Relaxed structures: Fm-3m Pd(100) on I4/mmm Y2BiO2(001)

2 cells of Pd(100) on 1 of Y2BiO2(001), with [010] along [010]; the film is strained by −1.1% and −1.1% in the plane and +1.8% along its normal. The learned potential PET-MAD placed the film on the substrate, for up to three pairs of terminations. DFT then relaxed up to 6 Å on each side of the interface, with the rest of the substrate held and the rest of the film rigid, and the same atoms of each slab alone.

The interface (2 Bi, 4 O, 12 Pd and 4 Y atoms), relaxed in r2SCAN+rVV10:
22
Lattice="3.8552 0 0 0 3.8552 0 0 0 38.4" pbc="T T F"
Bi 3.847 3.854 7.429
Y 1.917 1.928 9.893
O 1.919 0.001 11.012
O 3.847 1.929 11.013
Y 3.845 0.002 12.1
Bi 1.928 1.928 14.31
Y 0.002 0.016 16.598
O 1.93 0.016 17.673
O 0.003 1.944 17.673
Y 1.93 1.944 18.794
Pd 1.94 0.022 21.146
Pd 0.012 1.95 21.146
Pd 0.013 0.023 23.123
Pd 1.94 1.95 23.151
Pd 1.941 0.023 25.121
Pd 0.013 1.951 25.121
Pd 0.013 0.023 27.088
Pd 1.941 1.951 27.088
Pd 1.94 0.022 29.054
Pd 0.013 1.949 29.054
Pd 0.012 0.021 31.007
Pd 1.939 1.949 31.007

The slab of I4/mmm Y2BiO2(001) alone (2 Bi, 4 O and 4 Y atoms), relaxed in r2SCAN+rVV10:
10
Lattice="3.8552 0 0 0 3.8552 0 0 0 25.6" pbc="T T F"
Bi 3.847 3.854 7.233
Y 1.917 1.928 9.697
O 1.919 0.001 10.816
O 3.847 1.929 10.817
Y 3.845 0.002 11.904
Bi 1.928 1.928 14.114
Y 0.001 0.004 16.156
O 1.929 0.004 17.391
O 0.001 1.931 17.39
Y 1.929 1.932 18.355

The strained slab of Fm-3m Pd(100) alone (12 Pd atoms), relaxed in r2SCAN+rVV10:
12
Lattice="3.8552 0 0 0 3.8552 0 0 0 23.04" pbc="T T F"
Pd 1.943 0.025 6.59
Pd 0.015 1.952 6.589
Pd 0.015 0.025 8.559
Pd 1.943 1.952 8.558
Pd 1.942 0.024 10.534
Pd 0.015 1.952 10.534
Pd 0.015 0.024 12.501
Pd 1.942 1.952 12.501
Pd 1.942 0.023 14.468
Pd 0.014 1.95 14.468
Pd 0.013 0.022 16.421
Pd 1.941 1.95 16.421

The interface (2 Bi, 4 O, 12 Pd and 4 Y atoms), relaxed in r2SCAN+rVV10:
22
Lattice="3.8552 0 0 0 3.8552 0 0 0 35.84" pbc="T T F"
Y 1.924 1.931 6.643
O 1.926 0.003 7.615
O 3.852 1.931 7.612
Y 3.85 0.001 8.84
Bi 1.928 1.928 10.901
Y 0 0.001 12.983
O 1.927 0.001 14.137
O 0 1.928 14.137
Y 1.927 1.929 15.185
Bi 3.854 3.855 17.473
Pd 3.853 1.927 19.389
Pd 1.926 3.854 19.389
Pd 1.926 1.926 21.414
Pd 3.853 3.854 21.361
Pd 3.853 1.926 23.381
Pd 1.926 3.854 23.381
Pd 1.926 1.926 25.358
Pd 3.853 3.854 25.358
Pd 3.853 1.925 27.325
Pd 1.925 3.852 27.325
Pd 1.924 1.924 29.278
Pd 3.852 3.852 29.278

The slab of I4/mmm Y2BiO2(001) alone (2 Bi, 4 O and 4 Y atoms), relaxed in r2SCAN+rVV10:
10
Lattice="3.8552 0 0 0 3.8552 0 0 0 25.6" pbc="T T F"
Y 1.924 1.931 7.234
O 1.926 0.003 8.206
O 3.852 1.931 8.203
Y 3.85 0.001 9.43
Bi 1.928 1.928 11.492
Y 3.853 0.006 13.689
O 1.925 0.006 14.784
O 3.853 1.933 14.784
Y 1.925 1.934 15.886
Bi 3.853 0.008 18.419
